Relaxed point defects in Mg2Si5N8 (Cc)

Each is one defect in a periodic cell, named by the atoms that it adds and removes. Nearby atoms may have rearranged, and its site needn't be the most stable one. Unless it was free, the lattice is the bulk crystal's, which may come from another functional.

Si in place of one N atom (Mg12N47Si31, charge -3), loosely relaxed in r2SCAN:
90
Lattice="-3.4225 0 8.9078 -7.0522 -8.0329 -0.0057 7.0522 -8.0329 0.0057" pbc="T T T"
Si -4.179 -8.093 0.07
Si 2.977 -5.33 0.138
Si 3.114 -10.693 0.166
Si -4.658 -5.992 0.381
Si -2.453 -5.52 0.631
Si -2.634 -10.657 0.713
Si 4.516 -7.954 0.758
N -3.846 -11.873 0.984
N 3.284 -9.162 0.975
Mg 0.042 -6.86 0.976
Mg 0.279 -12.282 1.137
N -3.418 -9.199 1.165
N 3.642 -6.53 1.173
N -3.102 -3.763 1.156
N -1.13 -10.655 1.509
Mg -6.569 -9.202 1.612
N 5.988 -7.812 1.627
N -1.064 -5.278 1.691
N 0.613 -8.623 2.019
N 0.625 -3.146 2.165
Si 2.255 -9.03 2.362
Si 2.246 -3.653 2.42
Si -5.02 -6.234 2.533
N 0.449 -13.66 2.781
Si -0.695 -9.529 2.78
Si -3.391 -3.668 2.831
Si -3.5 -8.982 2.859
Si 3.521 -6.334 2.883
Si -0.637 -4.11 2.885
Si -0.776 -14.798 3.038
N 2.32 -10.617 3.109
N -4.862 -7.932 3.179
N 2.232 -5.235 3.153
N -3.924 -10.59 3.461
N -1.976 -8.492 3.486
N 3.084 -7.943 3.466
N -3.856 -5.284 3.499
N -2.117 -13.892 3.638
N -1.947 -3.166 3.615
Mg -1.88 -6.447 4.008
N -0.283 -10.467 4.172
N -7.393 -7.885 4.306
N -0.282 -5.115 4.269
Mg -1.49 -12.134 4.501
Si 1.357 -10.702 4.529
Mg -1.696 -1.338 4.543
Si 1.34 -5.347 4.618
Si -5.731 -8.018 4.692
Si -4.254 -10.726 5.167
Si 2.772 -8.033 5.172
Si -4.318 -5.405 5.217
N -5.424 -4.085 5.42
N -5.444 -9.511 5.482
N 1.653 -6.767 5.525
N -5.139 -12.118 5.609
N 1.847 -9.407 5.553
Mg -1.37 -9.3 5.577
Mg -1.431 -4.072 5.618
N -5.231 -6.766 5.729
N -2.77 -5.594 5.912
N -2.763 -10.834 5.993
Mg -8.151 -6.859 6.011
N 4.224 -8.177 6.097
N -0.978 -12.823 6.483
N -1.074 -2.244 6.462
N -0.963 -7.567 6.64
Si 0.641 -12.293 6.836
Si -6.527 -9.718 6.81
Si 0.611 -7.01 6.891
Si 1.859 -9.72 7.246
Si -2.34 -6.666 7.217
Si -5.199 -12.355 7.304
Si -2.327 -11.955 7.289
Si -2.44 -1.469 7.26
N 0.478 -10.689 7.532
N -6.683 -8.114 7.468
Si -5.204 -7.011 7.623
N 0.545 -5.41 7.622
N -3.764 -2.466 7.661
N -3.595 -7.714 7.815
N -5.367 -5.189 7.848
N -3.703 -12.915 7.898
N -5.66 -10.758 7.928
N 1.581 -8.07 7.964
Mg -3.45 -15.052 8.441
N -2.063 -5.632 8.63
N -1.957 -11.023 8.722
N -9.167 -8.74 8.713
Mg -3.561 -4.129 8.85
Mg -3.392 -9.532 8.857

Si in place of one N atom (Mg12N47Si31, charge +2, atomic moments summing to 0.5 μB), loosely relaxed in r2SCAN:
90
Lattice="-3.4225 0 8.9078 -7.0522 -8.0329 -0.0057 7.0522 -8.0329 0.0057" pbc="T T T"
Si -4.056 -7.991 0.123
Si 3.011 -5.366 0.133
Si 3.052 -10.684 0.168
Mg 0.044 -9.389 0.165
Si -2.646 -10.691 0.692
Si 4.485 -8.022 0.749
Si -2.593 -5.326 0.755
N -3.818 -11.935 0.999
N 3.303 -9.24 1.03
N -3.795 -6.536 0.974
Mg 0.314 -12.096 1.132
N -3.482 -9.278 1.105
N 3.625 -6.595 1.149
N -3.393 -3.881 1.164
Mg 0.341 -1.373 1.165
N -1.191 -10.71 1.643
N 5.943 -7.969 1.634
Mg 0.538 -6.528 1.632
N -1.096 -5.232 1.562
N 0.614 -13.916 2.037
N 0.653 -8.587 2.048
N 0.614 -3.201 2.142
Si 2.278 -9.075 2.405
Si -4.802 -6.347 2.358
Si 2.222 -3.697 2.389
Si -0.66 -14.825 2.84
Si -0.676 -9.435 2.827
Si -3.447 -8.984 2.797
Si 3.55 -6.382 2.846
Si -0.707 -4.127 2.866
Si -3.473 -3.68 2.876
N -4.834 -7.985 3.041
N 2.235 -10.663 3.141
N 2.169 -5.33 3.098
N -1.935 -8.392 3.261
N -3.907 -5.295 3.44
N -2.012 -13.841 3.462
Mg -1.767 -11.8 3.528
N -3.835 -10.684 3.459
N 3.1 -7.965 3.467
N -1.99 -3.129 3.55
N -0.331 -10.45 4.209
N -0.352 -5.147 4.25
N -7.278 -7.602 4.328
Mg -1.63 -1.198 4.442
Mg -1.787 -6.752 4.499
Si 1.299 -10.811 4.572
Si -5.603 -7.778 4.579
Si 1.281 -5.391 4.604
Si -4.307 -10.761 5.11
Si -4.439 -5.583 5.106
Si 2.718 -8.093 5.155
N -5.602 -4.292 5.422
Mg -1.568 -14.496 5.542
N 1.568 -6.833 5.484
N -5.119 -12.145 5.589
N 1.866 -9.528 5.61
N -5.305 -9.306 5.564
Mg -1.572 -3.96 5.552
Mg -0.911 -9.576 5.989
N 4.214 -8.133 5.957
N -2.939 -5.554 6.003
Si -3.532 -8.671 6.101
N -2.973 -10.465 6.22
N -1.054 -2.095 6.466
N -1.168 -12.754 6.63
N -1.023 -7.531 6.623
Si 0.48 -12.368 6.865
Si -6.517 -9.646 6.872
Si 0.601 -7.014 6.904
Si -2.386 -1.191 7.241
Si -5.213 -12.353 7.323
Si 1.904 -9.715 7.325
Si -5.268 -6.941 7.306
Si -2.355 -6.583 7.274
Si -2.43 -11.844 7.362
N 0.491 -10.728 7.555
N -6.522 -8.068 7.604
N 0.533 -5.412 7.601
N -3.699 -7.772 7.676
N -5.654 -10.753 7.919
N -3.653 -2.244 7.927
N -3.72 -12.853 7.982
N 1.5 -8.099 7.962
N -5.614 -5.363 7.959
N -9.097 -8.257 8.635
N -2.019 -10.888 8.736
N -2.069 -5.685 8.713
Mg -3.501 -4.142 8.844
Mg -3.437 -14.782 8.885

Si in place of one N atom (Mg12N47Si31, charge +4, atomic moments summing to 0.5 μB), loosely relaxed in r2SCAN:
90
Lattice="-3.4225 0 8.9078 -7.0522 -8.0329 -0.0057 7.0522 -8.0329 0.0057" pbc="T T T"
Si -4.056 -7.98 0.125
Si 3.011 -5.364 0.13
Si 3.037 -10.677 0.169
Mg 0.034 -9.395 0.239
Si -2.652 -10.679 0.711
Si 4.473 -8.018 0.74
Si -2.59 -5.336 0.731
N -3.83 -11.918 0.979
N 3.279 -9.227 1.019
N -3.795 -6.538 0.999
Mg 0.308 -12.103 1.144
N -3.468 -9.242 1.138
N 3.634 -6.583 1.144
N -3.408 -3.896 1.147
Mg 0.271 -1.408 1.081
N -1.099 -5.233 1.536
N 5.937 -7.98 1.62
N -1.198 -10.688 1.666
Mg 0.559 -6.503 1.659
N 0.614 -13.932 2.05
N 0.628 -8.563 2.081
N 0.604 -3.198 2.103
Si 2.267 -9.056 2.402
Si -4.805 -6.323 2.381
Si 2.207 -3.698 2.364
Si -0.674 -14.837 2.818
Si -3.443 -8.973 2.834
Si 3.556 -6.379 2.839
Si -0.716 -4.114 2.835
Si -0.679 -9.435 2.876
Si -3.477 -3.661 2.855
N 2.234 -10.648 3.129
N 2.173 -5.326 3.086
N -4.761 -7.897 3.206
N -3.851 -10.682 3.439
N -1.956 -8.423 3.393
N -2.005 -13.849 3.459
Mg -1.743 -11.824 3.509
N 3.107 -7.963 3.466
N -3.946 -5.269 3.478
N -1.998 -3.13 3.536
N -0.33 -10.478 4.221
N -0.333 -5.126 4.215
N -7.316 -7.642 4.315
Mg -1.72 -1.192 4.391
Mg -1.682 -6.714 4.481
Si 1.304 -10.78 4.558
Si -5.711 -7.923 4.604
Si 1.289 -5.396 4.59
Si -4.297 -10.821 5.075
Si 2.709 -8.084 5.154
Si -4.333 -5.383 5.157
N -5.571 -4.236 5.443
Mg -1.598 -14.497 5.538
N 1.553 -6.834 5.47
Mg -1.484 -3.938 5.541
N -5.12 -12.161 5.594
N 1.842 -9.509 5.608
N -5.254 -9.34 5.589
Mg -0.834 -9.582 5.999
N 4.206 -8.136 5.953
N -2.871 -5.542 5.992
N -2.976 -10.473 6.213
Si -3.555 -8.827 6.232
N -1.045 -2.094 6.454
N -1.165 -12.757 6.623
N -1.042 -7.545 6.591
Si 0.472 -12.352 6.861
Si -6.527 -9.676 6.901
Si 0.593 -7.018 6.891
Si -5.295 -6.95 7.208
Si -2.383 -1.19 7.229
Si -5.216 -12.367 7.331
Si 1.903 -9.713 7.32
Si -2.324 -6.579 7.271
Si -2.421 -11.875 7.379
N 0.484 -10.726 7.559
N -6.51 -8.072 7.584
N -3.717 -7.752 7.598
N 0.516 -5.413 7.586
N -5.641 -10.753 7.935
N -5.624 -5.408 7.899
N -3.653 -2.245 7.915
N -3.721 -12.864 7.983
N 1.487 -8.097 7.952
N -9.087 -8.263 8.628
N -2.037 -10.883 8.729
N -2.069 -5.707 8.714
Mg -3.444 -14.797 8.869
Mg -3.453 -4.128 8.867

Si in place of one N atom (Mg12N47Si31, charge -2, atomic moments summing to 0.4 μB), loosely relaxed in r2SCAN:
90
Lattice="-3.4225 0 8.9078 -7.0522 -8.0329 -0.0057 7.0522 -8.0329 0.0057" pbc="T T T"
Si -4.16 -8.092 0.061
Si 3.01 -5.324 0.15
Si 3.093 -10.678 0.164
Si -4.673 -6.001 0.364
Si -2.615 -10.654 0.707
Si -2.521 -5.367 0.705
Si 4.516 -7.961 0.763
N -3.828 -11.866 0.988
N 3.272 -9.16 0.982
Mg 0.263 -12.288 1.126
Mg 0.187 -6.798 1.069
N -3.37 -9.178 1.153
N 3.66 -6.529 1.187
N -3.109 -3.725 1.18
N -1.117 -10.653 1.513
Mg -6.567 -9.208 1.589
N 5.99 -7.824 1.625
N -1.03 -5.237 1.626
N 0.617 -8.617 2.037
N 0.641 -3.143 2.168
Si 2.256 -9.037 2.379
Si 2.259 -3.657 2.421
Si -5.022 -6.234 2.518
N 0.449 -13.659 2.775
Si -0.69 -9.533 2.791
Si -3.487 -8.984 2.849
Si 3.526 -6.346 2.897
Si -0.626 -4.109 2.877
Si -3.389 -3.65 2.863
Si -0.772 -14.8 3.023
N 2.319 -10.621 3.133
N -4.865 -7.945 3.14
N 2.228 -5.249 3.145
N -3.911 -10.593 3.455
N -1.973 -8.496 3.501
N 3.082 -7.953 3.478
N -3.84 -5.281 3.489
N -1.932 -3.168 3.619
N -2.113 -13.913 3.673
Mg -1.886 -6.467 4.045
N -0.286 -10.475 4.18
N -0.292 -5.138 4.247
N -7.398 -7.884 4.3
Mg -1.518 -12.11 4.488
Mg -1.699 -1.34 4.538
Si 1.347 -10.719 4.551
Si -5.741 -8.049 4.634
Si 1.33 -5.363 4.612
Si -4.257 -10.733 5.157
Si 2.745 -8.05 5.18
Si -4.29 -5.381 5.19
N -5.428 -4.108 5.448
N -5.439 -9.509 5.471
N 1.618 -6.789 5.521
N -5.152 -12.124 5.594
N 1.832 -9.427 5.573
Mg -1.381 -9.299 5.567
N -5.175 -6.785 5.634
Mg -1.399 -4.069 5.626
Mg -1.262 -14.823 5.876
N -2.774 -5.575 5.945
N -2.775 -10.823 5.993
N 4.201 -8.188 6.097
N -1.003 -12.82 6.465
N -1.058 -2.223 6.457
N -1.009 -7.579 6.68
Si -6.508 -9.719 6.811
Si 0.618 -12.342 6.851
Si 0.584 -7.028 6.899
Si -5.2 -12.363 7.292
Si -2.342 -11.948 7.284
Si 1.862 -9.745 7.263
Si -2.355 -6.637 7.265
Si -2.431 -1.47 7.257
Si -5.2 -7.023 7.368
N -6.603 -8.109 7.494
N 0.503 -10.743 7.563
N 0.542 -5.417 7.615
N -3.749 -2.475 7.677
N -3.707 -12.915 7.886
N -5.65 -10.766 7.921
N -3.678 -7.63 7.925
N -5.437 -5.327 7.877
N 1.564 -8.089 7.967
Mg -3.458 -15.052 8.428
N -1.969 -11.015 8.718
N -9.138 -8.743 8.704
N -2.035 -5.621 8.662
Mg -3.394 -9.512 8.888
Mg -3.494 -4.107 8.891

Si in place of one Mg atom (Mg11N48Si31, charge +2), loosely relaxed in r2SCAN:
90
Lattice="-3.4225 0 8.9078 -7.0522 -8.0329 -0.0057 7.0522 -8.0329 0.0057" pbc="T T T"
Mg 0.065 -4.086 0
Si 3.03 -10.706 0.098
Si -4.009 -7.988 0.144
Si 3.063 -5.35 0.175
Si -2.624 -10.677 0.729
Si -2.616 -5.314 0.705
Si 4.472 -8.042 0.764
N -3.789 -11.914 1.026
N 3.219 -9.216 0.966
N -3.808 -6.534 1.025
Mg 0.291 -12.098 1.114
Mg 0.239 -6.76 1.133
N -3.418 -3.873 1.145
Mg 0.352 -1.398 1.139
N -3.458 -9.247 1.173
N 3.784 -6.531 1.217
N -1.118 -5.243 1.506
N -1.148 -10.655 1.607
N 5.928 -8.046 1.709
N 0.606 -8.597 2.049
N 0.581 -13.93 2.079
N 0.624 -3.235 2.073
Si 2.226 -9.065 2.383
Si -4.816 -6.352 2.414
Si 2.239 -3.697 2.407
Si -0.663 -14.856 2.842
Si -0.69 -9.475 2.847
Si -0.689 -4.162 2.806
Si -3.515 -9.019 2.873
Si 3.525 -6.382 2.892
Si -3.477 -3.673 2.85
N 2.243 -10.642 3.13
N -4.891 -7.962 3.151
N 2.253 -5.285 3.17
N -3.915 -10.656 3.474
N -2.013 -8.507 3.529
N 3.121 -7.983 3.463
N -3.915 -5.285 3.476
N -1.974 -3.154 3.501
N -2.026 -13.944 3.726
Mg -1.858 -11.778 4.16
N -0.326 -5.128 4.201
N -0.276 -10.398 4.266
Mg -1.661 -1.283 4.344
N -7.383 -7.557 4.437
Mg -1.704 -6.642 4.482
Si 1.354 -10.722 4.602
Si 1.287 -5.386 4.604
Si -5.694 -8.009 4.674
Si -4.341 -10.764 5.164
Si 2.743 -8.016 5.154
Si -4.268 -5.375 5.184
Si -1.533 -14.595 5.384
N -5.517 -9.518 5.45
N -5.504 -4.183 5.428
N 1.527 -6.858 5.47
N -5.182 -12.175 5.621
N 2.096 -9.518 5.626
Mg -1.433 -3.939 5.565
Mg -1.436 -9.341 5.653
N -5.031 -6.825 5.657
N -2.814 -10.897 5.935
N 4.337 -7.841 5.934
N -2.796 -5.421 6.041
N -1.132 -13.109 6.4
N -1.102 -2.038 6.446
N -1.081 -7.503 6.553
Si 0.542 -12.467 6.8
Si -6.512 -9.692 6.862
Si 0.543 -7.047 6.89
Si -2.442 -12.009 7.218
Si -5.222 -12.404 7.321
Si 1.896 -9.75 7.323
Si -2.368 -6.564 7.312
Si -2.347 -1.135 7.27
Si -5.158 -7.052 7.353
N 0.522 -10.834 7.528
N -6.476 -8.125 7.627
N 0.543 -5.463 7.627
N -3.717 -12.952 7.945
N -5.663 -10.796 7.936
N -5.672 -5.457 7.918
N 1.468 -8.128 7.967
N -3.663 -7.565 8.002
N -3.63 -2.167 7.955
N -2.007 -11.029 8.595
N -9.066 -8.228 8.661
N -1.98 -5.648 8.736
Mg -3.451 -14.8 8.867
Mg -3.39 -9.45 8.904

Si in place of one Mg atom (Mg11N48Si31, charge +1, atomic moments summing to 0.5 μB), loosely relaxed in r2SCAN:
90
Lattice="-3.4225 0 8.9078 -7.0522 -8.0329 -0.0057 7.0522 -8.0329 0.0057" pbc="T T T"
Si 3.032 -10.711 0.113
Si -4.007 -8.005 0.146
Si 3.049 -5.346 0.161
Si -2.617 -10.678 0.736
Si 4.467 -8.037 0.749
Si -2.607 -5.324 0.717
N -3.785 -11.917 1.024
N 3.233 -9.229 0.982
N -3.787 -6.553 1.028
Mg 0.279 -12.115 1.093
Mg 0.258 -6.76 1.132
Mg 0.326 -1.409 1.126
N -3.456 -9.255 1.187
N 3.707 -6.563 1.182
N -3.414 -3.884 1.158
N -1.114 -5.254 1.526
N -1.139 -10.65 1.603
N 5.942 -8.013 1.647
N 0.617 -13.937 2.042
N 0.613 -8.594 2.062
N 0.624 -3.237 2.075
Si 2.241 -9.055 2.395
Si -4.806 -6.355 2.408
Si 2.241 -3.693 2.407
Si -0.656 -14.833 2.804
Si -0.687 -9.481 2.847
Si -0.682 -4.163 2.819
Si -3.523 -9.015 2.885
Si 3.542 -6.361 2.867
Si -3.47 -3.67 2.863
N 2.257 -10.632 3.147
N -4.894 -7.954 3.166
N 2.259 -5.275 3.171
N -1.97 -13.86 3.526
N -3.923 -10.651 3.48
N -2.011 -8.509 3.531
N 3.13 -7.961 3.468
N -3.914 -5.284 3.475
N -1.964 -3.151 3.515
Mg -1.874 -11.793 4.167
N -0.31 -5.137 4.206
N -0.288 -10.418 4.258
N -7.442 -7.524 4.417
Mg -1.666 -1.267 4.418
Mg -1.695 -6.646 4.477
Si 1.344 -10.724 4.605
Si 1.31 -5.382 4.612
Si -5.755 -7.984 4.673
Si -4.352 -10.744 5.17
Si 2.752 -8.033 5.166
Si -4.273 -5.379 5.18
Si -1.735 -14.479 5.364
N -5.537 -9.501 5.447
N -5.479 -4.169 5.446
N 1.546 -6.85 5.477
N -5.202 -12.15 5.628
N 2.023 -9.506 5.628
Mg -1.404 -3.963 5.582
Mg -1.423 -9.351 5.66
N -5.056 -6.815 5.66
N -2.831 -10.871 5.95
N 4.319 -8.038 5.949
N -2.791 -5.444 6.019
N -1.084 -13.023 6.438
N -1.07 -2.11 6.505
N -1.072 -7.504 6.554
Si -6.489 -4.41 6.816
Si -6.499 -9.702 6.878
Si 0.554 -7.043 6.885
Si -2.414 -12.005 7.211
Si -5.207 -12.402 7.325
Si 1.893 -9.744 7.325
Si -2.367 -6.569 7.301
Si -2.346 -1.195 7.272
Si -5.158 -7.05 7.355
N 0.537 -10.822 7.557
N -6.458 -8.137 7.644
N 0.545 -5.454 7.621
N -3.704 -12.947 7.949
N -5.628 -10.792 7.949
N -5.637 -5.447 7.933
N 1.466 -8.123 7.959
N -3.656 -7.57 7.993
N -3.646 -2.2 7.964
N -2.006 -11.018 8.605
N -9.057 -8.267 8.661
N -1.997 -5.624 8.711
Mg -3.43 -14.821 8.839
Mg -3.401 -9.462 8.894
Mg -3.398 -4.099 8.9

One Mg vacancy (Mg23N96Si60, charge -2), loosely relaxed in r2SCAN:
179
Lattice="-3.6298 8.0329 -8.9135 -3.6298 -8.0329 -8.9135 -14.1045 0 -0.0114" pbc="T T T"
Si -18.335 0.005 -17.681
Si -9.842 0.011 -17.079
N -8.552 -0.133 -15.959
N -13.711 -0.566 -15.759
Si -12.086 -1.022 -15.429
Si -19.142 1.671 -15.415
Si -14.997 -1.498 -14.991
Si -17.777 -0.984 -14.955
Si -7.922 1.202 -14.955
Si -10.726 1.673 -14.951
N -12.059 -2.604 -14.669
N -19.093 0.082 -14.664
N -12.056 2.741 -14.675
N -18.267 -2.581 -14.378
N -18.201 2.744 -14.35
N -16.272 -0.489 -14.28
N -11.187 0.045 -14.346
N -9.249 2.175 -14.265
Mg -9.102 -1.074 -14.064
N -14.601 -2.447 -13.598
N -14.611 2.897 -13.614
N -7.553 0.249 -13.541
Mg -16.053 1.417 -13.404
Mg -15.982 -3.975 -13.347
Si -12.979 -2.709 -13.215
Si -5.933 -0.026 -13.208
Si -12.987 2.637 -13.229
Si -18.635 -2.7 -12.677
Si -18.617 2.641 -12.659
Si -11.567 -0.047 -12.636
N -12.739 -4.168 -12.351
N -12.762 1.178 -12.358
Mg -8.712 -3.878 -12.297
N -5.703 -1.478 -12.335
Mg -15.741 -1.285 -12.252
N -5.696 3.864 -12.346
N -5.382 -4.111 -12.226
N -12.397 -1.471 -12.193
N -5.306 1.204 -12.191
Mg -8.671 1.32 -12.185
N -12.395 3.882 -12.207
Mg -15.72 4.049 -12.236
N -17.123 -2.767 -11.891
N -10.1 -0.101 -11.803
N -17.125 2.571 -11.828
N -10.077 5.23 -11.842
N -15.384 -4.783 -11.339
N -15.398 0.541 -11.287
N -8.347 3.202 -11.293
N -8.343 -2.197 -11.163
Si -13.766 -4.348 -10.966
Si -6.735 -1.682 -10.953
Si -13.772 1.002 -10.962
Si -6.719 3.67 -10.962
Si -16.718 -3.872 -10.583
Si -9.639 -1.233 -10.556
Si -9.653 4.125 -10.552
Si -5.386 -4.351 -10.52
Si -12.445 -1.689 -10.49
Si -5.395 0.979 -10.496
Si -16.705 1.458 -10.54
Si -12.449 3.668 -10.502
Si -5.416 6.347 -10.495
N -6.707 -5.434 -10.215
N -13.759 -2.763 -10.211
N -6.727 -0.076 -10.218
N -13.775 2.599 -10.222
N -6.74 5.259 -10.224
N -17.998 -4.809 -9.957
N -12.892 -5.436 -9.892
N -5.837 -2.741 -9.888
N -12.888 -0.071 -9.884
N -5.854 2.585 -9.894
N -10.95 3.128 -9.86
N -12.873 5.282 -9.886
N -18.025 5.79 -9.892
N -10.951 -2.216 -9.841
N -17.999 0.456 -9.846
N -16.317 -2.938 -9.169
N -9.297 5.095 -9.155
N -9.259 -5.631 -9.133
N -9.286 -0.253 -9.143
N -16.329 2.418 -9.14
N -16.259 7.614 -9.124
Mg -10.669 -4.108 -8.937
Mg -3.644 -1.479 -8.906
Mg -10.705 1.231 -8.939
Mg -17.71 3.966 -8.906
Mg -10.707 6.601 -8.929
Si -7.626 -5.343 -8.771
Si -14.708 -2.661 -8.772
Si -7.658 0.011 -8.771
Si -14.704 2.707 -8.771
Si -7.67 5.377 -8.78
Si -13.305 -5.335 -8.196
Si -6.236 -2.659 -8.205
Si -13.295 0.03 -8.189
Si -6.25 2.7 -8.208
Si -13.276 5.39 -8.187
Mg -3.449 -4.314 -7.96
N -14.506 -6.54 -7.91
N -7.43 -3.875 -7.906
N -14.489 -1.184 -7.912
N -7.434 1.477 -7.903
N -14.496 4.189 -7.925
N -7.46 6.839 -7.909
Mg -10.414 -6.767 -7.797
Mg -10.414 -1.416 -7.797
Mg -3.379 1.251 -7.792
Mg -10.403 3.931 -7.788
N -7.077 4.129 -7.762
Mg -3.398 6.729 -7.814
N -7 -6.563 -7.738
N -14.076 -3.878 -7.744
N -7.037 -1.215 -7.746
N -14.077 1.485 -7.749
N -13.981 6.868 -7.733
N -11.804 -5.283 -7.376
N -4.751 -2.645 -7.371
N -11.807 0.076 -7.355
N -4.759 2.763 -7.388
N -11.789 5.402 -7.349
N -10.061 -3.254 -6.852
N -3.033 4.807 -6.864
N -3.022 -0.59 -6.846
N -10.069 2.103 -6.841
N -3.021 -5.871 -6.667
Si -8.431 -3.701 -6.514
Si -15.49 -1.013 -6.508
Si -8.438 1.654 -6.507
Si -15.507 4.369 -6.524
Si -11.362 -4.171 -6.096
Si -4.313 -1.533 -6.095
Si -11.372 1.19 -6.069
Si -4.321 3.872 -6.109
Si -7.127 4.339 -6.061
Si -14.144 -3.675 -6.04
Si -7.099 -1.007 -6.043
Si -14.169 1.694 -6.043
N -8.417 0.072 -5.752
N -15.482 2.778 -5.773
N -15.436 -2.582 -5.731
N -14.645 0.098 -5.451
N -12.633 -3.162 -5.399
N -7.573 -2.609 -5.444
N -5.592 -0.504 -5.391
N -12.661 2.193 -5.387
N -7.571 2.747 -5.442
N -5.622 4.873 -5.438
N -3.927 -2.471 -4.69
N -10.976 0.245 -4.67
N -3.944 2.918 -4.71
Mg -5.291 -4.004 -4.45
Mg -12.353 -1.299 -4.422
Mg -5.288 1.379 -4.419
Si -2.298 -2.708 -4.305
Si -9.347 -0.028 -4.304
Si -2.315 2.664 -4.311
Si -7.941 -2.722 -3.749
Si -15.001 -0.037 -3.744
Si -7.929 2.64 -3.74
N -9.115 -1.492 -3.439
N -2.07 1.203 -3.434
N -1.765 -1.443 -3.283
Mg -5.023 -1.317 -3.313
N -8.734 1.205 -3.289
Mg -12.143 1.364 -3.25
N -13.501 -0.171 -2.954
N -6.438 2.588 -2.917
N -11.753 -2.151 -2.42
N -4.701 0.549 -2.396
Si -10.141 -1.674 -2.05
Si -3.059 1.003 -2.02
Si -13.074 -1.234 -1.614
Si -8.811 0.988 -1.587
Si -6 1.467 -1.635
N -10.129 -0.08 -1.31
N -2.253 -0.119 -0.946
N -7.304 0.465 -0.946
